Relaxed surfaces of TaVC2 (I41/amd)

Miller indices refer to the conventional cell with roughly a = 4.3 Å, c = 8.6 Å. A slab's termination, or an adsorbate's site, needn't be the most stable one. Unless it was free, the lattice is the bulk crystal's, which may come from another functional.

A (001) slab (24 C, 12 Ta and 12 V atoms), relaxed in r2SCAN:
48
Lattice="6.1611 0 0 0 6.1635 0 0 0 25.7333" pbc="T T F"
C 1.548 1.544 7.427
C 4.626 1.542 7.425
C 1.545 4.624 7.425
C 4.628 4.626 7.427
Ta 0.006 0.004 7.56
Ta 3.087 3.085 7.56
V 3.088 0.007 7.651
V 0.007 3.088 7.651
C 0.007 0.003 9.608
C 3.087 0.005 9.592
C 0.007 3.086 9.592
C 3.088 3.084 9.608
Ta 1.546 1.543 9.663
V 4.626 1.546 9.665
V 1.546 4.628 9.665
Ta 4.627 4.625 9.663
V 0.014 0.005 11.744
V 3.095 3.087 11.744
Ta 3.087 0.004 11.773
C 1.55 1.549 11.838
C 4.627 1.545 11.77
Ta 0.007 3.086 11.773
C 1.547 4.627 11.77
C 4.631 4.631 11.838
C 3.081 3.074 13.896
C 0.001 6.155 13.896
V 1.536 1.536 13.989
Ta 4.625 1.537 13.96
C 0.004 3.077 13.963
Ta 1.544 4.618 13.96
V 4.617 4.617 13.989
C 3.085 6.159 13.963
C 1.544 1.538 16.125
C 4.624 1.536 16.142
V 0.005 3.076 16.068
Ta 3.085 3.08 16.071
C 1.544 4.618 16.142
C 4.624 4.62 16.125
Ta 0.004 6.161 16.071
V 3.085 6.158 16.068
V 4.624 1.534 18.082
V 1.543 4.616 18.082
Ta 1.545 1.537 18.173
Ta 4.625 4.619 18.173
C 0.006 3.08 18.309
C 3.083 3.078 18.307
C 0.003 6.16 18.307
C 3.086 6.162 18.309

A (100) slab (40 C, 20 Ta and 20 V atoms), relaxed in r2SCAN:
80
Lattice="8.6257 0 0 0.0023 8.7148 0 0 0 23.6193" pbc="T T F"
C 4.271 0 7.407
C 2.111 2.174 7.438
C 6.507 2.177 7.403
C 0.05 4.352 7.444
C 4.272 4.357 7.407
C 2.112 6.531 7.438
C 6.508 6.534 7.403
C 0.052 8.71 7.444
Ta 4.288 2.179 7.559
Ta 6.497 4.354 7.557
Ta 4.289 6.536 7.559
Ta 6.498 8.712 7.557
V 2.136 0.001 7.655
V 0.029 2.181 7.651
V 2.137 4.358 7.655
V 0.03 6.539 7.651
C 2.18 0 9.648
V 4.278 0.011 9.637
C 4.344 2.185 9.604
V 6.503 2.168 9.639
C 2.181 4.357 9.648
V 4.279 4.368 9.637
C 6.439 4.351 9.601
C 4.345 6.543 9.604
V 6.504 6.525 9.639
C 6.44 8.709 9.601
Ta 0.009 0.004 9.683
Ta 2.143 2.177 9.675
C 8.598 2.182 9.661
Ta 0.01 4.362 9.683
Ta 2.145 6.534 9.675
C 8.599 6.539 9.661
C 0.013 0.005 11.811
C 4.289 0.005 11.812
C 2.141 2.178 11.808
Ta 4.328 2.186 11.808
C 6.49 2.179 11.808
V 8.581 2.19 11.815
C 0.014 4.363 11.811
V 2.199 4.351 11.804
C 4.29 4.363 11.812
Ta 6.452 4.355 11.811
C 2.142 6.536 11.808
Ta 4.329 6.543 11.808
C 6.491 6.536 11.808
V 8.582 6.547 11.815
V 2.2 8.709 11.804
Ta 6.454 8.713 11.811
Ta 0.01 0.007 13.944
Ta 2.145 2.179 13.936
Ta 0.011 4.364 13.944
Ta 2.146 6.537 13.936
C 2.181 0.002 13.958
V 4.276 0.016 13.98
C 4.341 2.19 14.018
V 6.502 2.173 13.983
C 8.599 2.184 13.971
C 2.182 4.359 13.958
V 4.278 4.373 13.98
C 6.436 4.356 14.016
C 4.342 6.547 14.018
V 6.503 6.53 13.983
C 8.6 6.541 13.971
C 6.438 8.713 14.016
V 2.124 0.003 15.968
V 0.018 2.183 15.965
V 2.126 4.36 15.968
V 0.019 6.541 15.965
Ta 6.491 0.005 16.061
Ta 4.284 2.187 16.062
Ta 6.493 4.363 16.061
Ta 4.285 6.544 16.062
C 0.043 0.01 16.181
C 4.272 0.007 16.217
C 2.104 2.189 16.175
C 6.509 2.184 16.212
C 0.044 4.367 16.181
C 4.273 4.365 16.217
C 2.105 6.546 16.175
C 6.51 6.541 16.212
